Relaxed surfaces of Y5Si3 (P63/mcm)

Miller indices refer to the conventional cell with roughly a = 8.5 Å, c = 6.4 Å. A slab's termination, or an adsorbate's site, needn't be the most stable one. Unless it was free, the lattice is the bulk crystal's, which may come from another functional.

A (0001) slab (12 Si and 20 Y atoms), relaxed in RPBE with the first 16 atoms held:
32
Lattice="8.512 0 0 -4.256 7.3716 0 0 0 26.578" pbc="T T F"
Y 4.256 2.457 6.416
Y 0 4.914 6.416
Si 5.128 0 7.847
Si 1.692 2.931 7.847
Si -2.564 4.441 7.847
Y 2.149 0 8.211
Y -1.075 1.861 8.211
Y 3.181 5.51 8.211
Y 4.256 2.457 9.622
Y 0 4.914 9.622
Si 3.355 0 11.233
Y 6.436 0 11.233
Y 1.038 1.798 11.233
Si -1.678 2.906 11.233
Si 2.578 4.466 11.233
Y -3.218 5.574 11.233
Y 4.256 2.457 12.843
Y 0 4.914 12.843
Y 2.104 0 14.444
Si 5.153 0 14.438
Y -1.052 1.823 14.444
Si 1.679 2.909 14.438
Si -2.577 4.463 14.438
Y 3.204 5.549 14.444
Y 4.256 2.457 16.177
Y 0 4.914 16.177
Si 3.215 0 17.412
Si -1.608 2.785 17.412
Si 2.648 4.587 17.412
Y 6.257 0 17.506
Y 1.127 1.953 17.506
Y -3.128 5.419 17.506

A (0001) slab with O added as an adsorbate (1 O, 12 Si and 20 Y atoms), relaxed in RPBE with the first 16 atoms held:
33
Lattice="8.512 0 0 -4.256 7.3716 0 0 0 26.578" pbc="T T F"
Y 6.259 0 6.561
Y 1.127 1.951 6.561
Y -3.129 5.42 6.561
Si 3.216 0 6.658
Si -1.608 2.785 6.658
Si 2.648 4.586 6.658
Y 4.256 2.457 7.897
Y 0 4.914 7.897
Y 2.076 0 9.622
Si 5.157 0 9.622
Y -1.038 1.798 9.622
Si 1.678 2.906 9.622
Si -2.578 4.466 9.622
Y 3.218 5.574 9.622
Y 4.256 2.457 11.233
Y 0 4.914 11.233
Y 6.42 0 12.824
Y 1.051 1.811 12.764
Si -1.668 2.898 12.847
Si 2.588 4.473 12.847
Y -3.205 5.56 12.764
Si 3.364 0 12.935
Y 4.238 2.542 14.487
Y -0.018 4.829 14.487
Si 5.199 0 15.718
Y 7.421 1.888 15.877
Y 3.165 5.483 15.877
Y 2.048 0 15.982
Si 1.659 2.961 16.285
Si 5.915 4.41 16.285
Y 4.067 1.908 17.743
Y -0.189 5.464 17.743
O 3.17 0 18.069

A (0001) slab with O added as an adsorbate (1 O, 12 Si and 20 Y atoms), relaxed in RPBE with the first 16 atoms held:
33
Lattice="8.512 0 0 -4.256 7.3716 0 0 0 26.578" pbc="T T F"
Y 4.256 2.457 6.416
Y 0 4.914 6.416
Si 5.128 0 7.847
Si 1.692 2.931 7.847
Si -2.564 4.441 7.847
Y 2.149 0 8.211
Y -1.075 1.861 8.211
Y 3.181 5.51 8.211
Y 4.256 2.457 9.622
Y 0 4.914 9.622
Si 3.355 0 11.233
Y 6.436 0 11.233
Y 1.038 1.798 11.233
Si -1.678 2.906 11.233
Si 2.578 4.466 11.233
Y -3.218 5.574 11.233
Y 4.27 2.476 12.86
Y -0.023 4.912 12.86
Si 5.137 0.028 14.406
Y -1.045 1.81 14.356
Si 1.663 2.937 14.406
Y 2.096 0.021 14.468
Y 3.19 5.567 14.468
Si -2.527 4.377 14.804
Y 4.056 2.478 16.216
Y 0.082 5.098 16.216
Si -1.796 3.111 16.959
Si 3.261 0.076 17.448
Si 2.56 4.586 17.448
Y 6.427 0.126 17.563
Y 0.933 1.869 17.563
Y -3.335 5.776 17.731
O -0.129 0.223 18.458

A (0001) slab (12 Si and 20 Y atoms), relaxed in RPBE with the first 16 atoms held:
32
Lattice="8.512 0 0 -4.256 7.3716 0 0 0 26.578" pbc="T T F"
Y 6.259 0 6.561
Y 1.127 1.951 6.561
Y -3.129 5.42 6.561
Si 3.216 0 6.658
Si -1.608 2.785 6.658
Si 2.648 4.586 6.658
Y 4.256 2.457 7.897
Y 0 4.914 7.897
Y 2.076 0 9.622
Si 5.157 0 9.622
Y -1.038 1.798 9.622
Si 1.678 2.906 9.622
Si -2.578 4.466 9.622
Y 3.218 5.574 9.622
Y 4.256 2.457 11.233
Y 0 4.914 11.233
Y 6.413 0 12.782
Y 1.048 1.813 12.772
Y -3.208 5.559 12.772
Si 3.341 0 12.875
Si -1.669 2.892 12.877
Si 2.587 4.48 12.877
Y 4.256 2.463 14.482
Y 0 4.909 14.482
Y 2.141 0 15.849
Y -1.071 1.855 15.854
Y 3.185 5.516 15.854
Si 5.125 0 16.248
Si 1.701 2.933 16.253
Si -2.555 4.438 16.253
Y 4.26 2.456 17.673
Y 0.004 4.915 17.673

A (0001) slab with N added as an adsorbate (1 N, 12 Si and 20 Y atoms), relaxed in RPBE with the first 22 atoms held:
33
Lattice="8.512 0 0 -4.256 7.3716 0 0 0 26.578" pbc="T T F"
Y 6.259 0 6.561
Y 1.127 1.951 6.561
Y -3.129 5.42 6.561
Si 3.216 0 6.658
Si -1.608 2.785 6.658
Si 2.648 4.586 6.658
Y 4.256 2.457 7.897
Y 0 4.914 7.897
Y 2.076 0 9.622
Si 5.157 0 9.622
Y -1.038 1.798 9.622
Si 1.678 2.906 9.622
Si -2.578 4.466 9.622
Y 3.218 5.574 9.622
Y 4.256 2.457 11.233
Y 0 4.914 11.233
Si 3.355 0 12.845
Y 6.436 0 12.845
Y 1.038 1.798 12.845
Si -1.678 2.906 12.845
Si 2.578 4.466 12.845
Y -3.218 5.574 12.845
Y 4.226 2.5 14.488
Y -0.03 4.871 14.488
Si 5.206 0 15.792
Y 7.392 1.909 15.871
Y 3.136 5.463 15.872
Y 2.037 0 16.063
Si 1.624 2.955 16.241
Si 5.88 4.416 16.241
Y 4.046 1.89 17.829
Y -0.21 5.482 17.83
N 3.143 0 18.046

A (0001) slab with N added as an adsorbate (1 N, 12 Si and 20 Y atoms), relaxed in RPBE with the first 22 atoms held:
33
Lattice="8.512 0 0 -4.256 7.3716 0 0 0 26.578" pbc="T T F"
Y 6.259 0 6.561
Y 1.127 1.951 6.561
Y -3.129 5.42 6.561
Si 3.216 0 6.658
Si -1.608 2.785 6.658
Si 2.648 4.586 6.658
Y 4.256 2.457 7.897
Y 0 4.914 7.897
Y 2.076 0 9.622
Si 5.157 0 9.622
Y -1.038 1.798 9.622
Si 1.678 2.906 9.622
Si -2.578 4.466 9.622
Y 3.218 5.574 9.622
Y 4.256 2.457 11.233
Y 0 4.914 11.233
Si 3.355 0 12.845
Y 6.436 0 12.845
Y 1.038 1.798 12.845
Si -1.678 2.906 12.845
Si 2.578 4.466 12.845
Y -3.218 5.574 12.845
Y 4.218 2.433 14.483
Y 0.04 4.935 14.483
Y 3.192 5.469 15.878
Y -2.077 7.341 15.878
Y -1.072 1.857 15.954
Si -2.567 4.446 16.089
Si 1.727 2.892 16.281
Si 0.888 7.322 16.281
N -1.862 3.226 17.654
Y 4.602 2.536 17.787
Y -0.241 4.654 17.787

A (0001) slab (12 Si and 20 Y atoms), relaxed in RPBE with the first 22 atoms held:
32
Lattice="8.512 0 0 -4.256 7.3716 0 0 0 26.578" pbc="T T F"
Y 6.259 0 6.561
Y 1.127 1.951 6.561
Y -3.129 5.42 6.561
Si 3.216 0 6.658
Si -1.608 2.785 6.658
Si 2.648 4.586 6.658
Y 4.256 2.457 7.897
Y 0 4.914 7.897
Y 2.076 0 9.622
Si 5.157 0 9.622
Y -1.038 1.798 9.622
Si 1.678 2.906 9.622
Si -2.578 4.466 9.622
Y 3.218 5.574 9.622
Y 4.256 2.457 11.233
Y 0 4.914 11.233
Si 3.355 0 12.845
Y 6.436 0 12.845
Y 1.038 1.798 12.845
Si -1.678 2.906 12.845
Si 2.578 4.466 12.845
Y -3.218 5.574 12.845
Y 4.256 2.464 14.482
Y 0 4.907 14.482
Y 2.15 0 15.868
Y 7.435 1.863 15.876
Y 3.179 5.509 15.876
Si 5.131 0 16.232
Si 1.694 2.928 16.251
Si -2.562 4.443 16.251
Y 4.249 2.448 17.674
Y -0.007 4.924 17.674

A (10-12) slab with N added as an adsorbate (1 N, 18 Si and 30 Y atoms), relaxed in RPBE with the first 28 atoms held:
49
Lattice="8.512 0 0 0 16.0902 0 0 0 23.5327" pbc="T T F"
Si 1.435 5.831 6.64
Si 2.821 13.876 6.64
Y 4.107 0.299 7.02
Y 0.149 8.344 7.02
Y 7.338 4.994 7.081
Y 5.43 13.039 7.081
Si 5.124 3.194 7.67
Si 7.644 11.239 7.67
Y 2.136 3.353 7.833
Y 4.066 6.178 7.811
Y 2.12 11.398 7.833
Y 0.19 14.223 7.811
Y 7.407 1.621 8.504
Y 5.361 9.666 8.504
Si 1.669 0.636 8.764
Si 2.587 8.681 8.764
Si 6.774 7.147 9.14
Si 5.994 15.192 9.14
Y 0.996 6.181 9.736
Y 3.26 14.226 9.736
Y 4.259 1.582 10.091
Y 8.509 9.627 10.091
Si 3.271 4.517 10.516
Y 6.273 4.517 10.516
Si 0.985 12.562 10.516
Y 6.495 12.562 10.516
Y 4.259 7.452 10.942
Y 8.509 15.497 10.942
Y 1.026 2.846 11.313
Y 3.258 10.894 11.299
Si 6.757 1.892 11.877
Si 5.996 9.927 11.903
Si 2.588 0.364 12.304
Si 1.668 8.374 12.278
Y 7.41 7.397 12.541
Y 5.375 15.55 12.62
Y 2.165 5.634 13.214
Y 0.188 10.894 13.227
Y 2.118 13.744 13.2
Y 4.198 2.745 13.283
Si 5.128 5.847 13.378
Si 7.636 13.869 13.36
N 6.363 1.803 13.788
Y 5.418 12.101 13.945
Y 7.304 3.932 13.981
Y 4.091 8.733 14.013
Y 8.386 0.69 14.055
Si 1.45 3.128 14.324
Si 2.814 11.257 14.392

A (10-12) slab with N added as an adsorbate (1 N, 18 Si and 30 Y atoms), relaxed in RPBE with the first 28 atoms held:
49
Lattice="8.512 0 0 0 16.0902 0 0 0 23.5327" pbc="T T F"
Si 1.435 5.831 6.64
Si 2.821 13.876 6.64
Y 4.107 0.299 7.02
Y 0.149 8.344 7.02
Y 7.338 4.994 7.081
Y 5.43 13.039 7.081
Si 5.124 3.194 7.67
Si 7.644 11.239 7.67
Y 2.136 3.353 7.833
Y 4.066 6.178 7.811
Y 2.12 11.398 7.833
Y 0.19 14.223 7.811
Y 7.407 1.621 8.504
Y 5.361 9.666 8.504
Si 1.669 0.636 8.764
Si 2.587 8.681 8.764
Si 6.774 7.147 9.14
Si 5.994 15.192 9.14
Y 0.996 6.181 9.736
Y 3.26 14.226 9.736
Y 4.259 1.582 10.091
Y 8.509 9.627 10.091
Si 3.271 4.517 10.516
Y 6.273 4.517 10.516
Si 0.985 12.562 10.516
Y 6.495 12.562 10.516
Y 4.259 7.452 10.942
Y 8.509 15.497 10.942
Y 0.974 2.873 11.28
Y 3.239 10.873 11.284
Si 6.77 1.924 11.911
Si 5.998 9.95 11.89
Si 2.534 0.425 12.186
Si 1.684 8.465 12.338
Y 7.43 7.435 12.51
Y 5.291 15.459 12.848
Y 4.035 2.912 13.202
Y 2.123 5.723 13.181
Y 0.131 10.999 13.169
Si 5.136 5.84 13.349
Si 7.75 13.904 13.342
Y 2.294 13.767 13.379
Y 7.342 4.054 13.945
Y 0.226 0.711 14.016
Y 4.201 8.678 14.033
N 4.29 14.073 14.113
Y 5.328 12.28 14.2
Si 2.713 10.986 14.272
Si 1.439 3.254 14.414

A (10-12) slab (18 Si and 30 Y atoms), relaxed in RPBE with the first 28 atoms held:
48
Lattice="8.512 0 0 0 16.0902 0 0 0 23.5327" pbc="T T F"
Si 1.435 5.831 6.64
Si 2.821 13.876 6.64
Y 4.107 0.299 7.02
Y 0.149 8.344 7.02
Y 7.338 4.994 7.081
Y 5.43 13.039 7.081
Si 5.124 3.194 7.67
Si 7.644 11.239 7.67
Y 2.136 3.353 7.833
Y 4.066 6.178 7.811
Y 2.12 11.398 7.833
Y 0.19 14.223 7.811
Y 7.407 1.621 8.504
Y 5.361 9.666 8.504
Si 1.669 0.636 8.764
Si 2.587 8.681 8.764
Si 6.774 7.147 9.14
Si 5.994 15.192 9.14
Y 0.996 6.181 9.736
Y 3.26 14.226 9.736
Y 4.259 1.582 10.091
Y 8.509 9.627 10.091
Si 3.271 4.517 10.516
Y 6.273 4.517 10.516
Si 0.985 12.562 10.516
Y 6.495 12.562 10.516
Y 4.259 7.452 10.942
Y 8.509 15.497 10.942
Y 0.995 2.854 11.297
Y 3.261 10.898 11.295
Si 6.777 1.883 11.895
Si 5.994 9.93 11.896
Si 2.59 0.348 12.265
Si 1.668 8.398 12.273
Y 7.403 7.413 12.53
Y 5.365 15.46 12.528
Y 4.068 2.847 13.235
Y 2.133 5.677 13.2
Y 0.187 10.902 13.224
Y 2.124 13.724 13.202
Si 5.118 5.834 13.356
Si 7.649 13.883 13.362
Y 0.15 0.692 14.014
Y 7.336 4.042 13.952
Y 4.105 8.735 14.012
Y 5.428 12.088 13.952
Si 1.433 3.207 14.395
Si 2.82 11.245 14.391

A (0001) slab with O added as an adsorbate (1 O, 12 Si and 20 Y atoms), relaxed in r2SCAN with the first 23 atoms held:
33
Lattice="8.4546 0 0 -4.2273 7.3219 0 0 0 28.0986" pbc="T T F"
Y 0 4.881 6.56
Si -1.53 2.924 8.021
Si 2.46 4.535 8.021
Si -0.93 7.185 8.021
Y 6.298 0.06 8.223
Y 1.13 1.837 8.223
Y 5.253 5.424 8.223
Y 4.227 2.441 9.46
Y 0 4.881 9.71
Si 5.144 0.027 11.18
Y -1.037 1.814 11.242
Si 1.678 2.853 11.18
Si 5.859 4.442 11.18
Y 3.175 5.516 11.242
Y -2.137 7.313 11.242
Y 4.227 2.441 12.73
Y 0 4.881 12.868
Y 6.365 0.009 14.356
Y 1.053 1.806 14.356
Si -1.632 2.88 14.419
Si 2.549 4.468 14.419
Y 5.265 5.507 14.356
Si -0.917 7.295 14.419
Y 4.227 2.441 15.925
Y 0 4.881 16.245
Y -0.957 1.721 17.54
Y 3.215 5.633 17.54
Y -2.258 7.29 17.54
Si 5.036 0.126 17.608
Si 1.818 2.898 17.608
Si 5.828 4.299 17.608
O 0 0 18.358
Y 4.227 2.441 19.079

A (0001) slab with O added as an adsorbate (1 O, 12 Si and 20 Y atoms), relaxed in r2SCAN with the first 23 atoms held:
33
Lattice="8.4546 0 0 -4.2273 7.3219 0 0 0 28.0986" pbc="T T F"
Y 0 4.881 6.56
Si -1.53 2.924 8.021
Si 2.46 4.535 8.021
Si -0.93 7.185 8.021
Y 6.298 0.06 8.223
Y 1.13 1.837 8.223
Y 5.253 5.424 8.223
Y 4.227 2.441 9.46
Y 0 4.881 9.71
Si 5.144 0.027 11.18
Y -1.037 1.814 11.242
Si 1.678 2.853 11.18
Si 5.859 4.442 11.18
Y 3.175 5.516 11.242
Y -2.137 7.313 11.242
Y 4.227 2.441 12.73
Y 0 4.881 12.868
Y 6.365 0.009 14.356
Y 1.053 1.806 14.356
Si -1.632 2.88 14.419
Si 2.549 4.468 14.419
Y 5.265 5.507 14.356
Si -0.917 7.295 14.419
Y 4.227 2.441 15.873
O 0 0 16.097
Y 0 4.881 16.159
Y -0.995 1.793 17.232
Y 3.172 5.563 17.232
Y -2.176 7.287 17.232
Si 5.127 0.121 17.562
Si 1.769 2.821 17.562
Si 5.786 4.38 17.562
Y 4.227 2.441 19.009

A (0001) slab (12 Si and 20 Y atoms), relaxed in r2SCAN with the first 23 atoms held:
32
Lattice="8.4546 0 0 -4.2273 7.3219 0 0 0 28.0986" pbc="T T F"
Y 0 4.881 6.56
Si -1.53 2.924 8.021
Si 2.46 4.535 8.021
Si -0.93 7.185 8.021
Y 6.298 0.06 8.223
Y 1.13 1.837 8.223
Y 5.253 5.424 8.223
Y 4.227 2.441 9.46
Y 0 4.881 9.71
Si 5.144 0.027 11.18
Y -1.037 1.814 11.242
Si 1.678 2.853 11.18
Si 5.859 4.442 11.18
Y 3.175 5.516 11.242
Y -2.137 7.313 11.242
Y 4.227 2.441 12.73
Y 0 4.881 12.868
Y 6.365 0.009 14.356
Y 1.053 1.806 14.356
Si -1.632 2.88 14.419
Si 2.549 4.468 14.419
Y 5.265 5.507 14.356
Si -0.917 7.295 14.419
Y 4.227 2.441 15.886
Y 0 4.881 16.138
Y -1.029 1.906 17.371
Y 3.092 5.478 17.371
Y -2.063 7.261 17.371
Si 5.162 0.138 17.575
Si 1.766 2.783 17.575
Si 5.754 4.401 17.575
Y 4.227 2.441 19.032
